Relaxed surfaces of GaAl (P4/nmm)

Miller indices refer to the conventional cell with roughly a = 2.9 Å, c = 8.4 Å. A slab's termination, or an adsorbate's site, needn't be the most stable one. Unless it was free, the lattice is the bulk crystal's, which may come from another functional.

A (001) slab (2 Al and 2 Ga atoms), relaxed in r2SCAN:
4
Lattice="2.8527 0 0 0 2.8527 0 0 0 19.9518" pbc="T T F"
Ga 2.139 2.139 6.855
Al 0.713 0.713 8.957
Al 2.139 2.139 10.995
Ga 0.713 0.713 13.097

A (001) slab with Cl added as an adsorbate (8 Al, 1 Cl and 8 Ga atoms), relaxed in r2SCAN with the first 8 atoms held:
17
Lattice="5.7053 0 0 0 5.7053 0 0 0 19.9518" pbc="T T F"
Ga 2.139 2.139 5.605
Ga 4.992 2.139 5.605
Ga 2.139 4.992 5.605
Ga 4.992 4.992 5.605
Al 0.713 0.713 7.707
Al 3.566 0.713 7.707
Al 0.713 3.566 7.707
Al 3.566 3.566 7.707
Al 4.992 2.127 9.695
Al 4.992 5.005 9.695
Al 2.139 2.173 9.814
Al 2.139 4.959 9.814
Ga 0.673 0.713 11.807
Ga 3.606 0.713 11.807
Ga 0.608 3.566 11.897
Ga 3.67 3.566 11.897
Cl 2.139 3.566 13.824
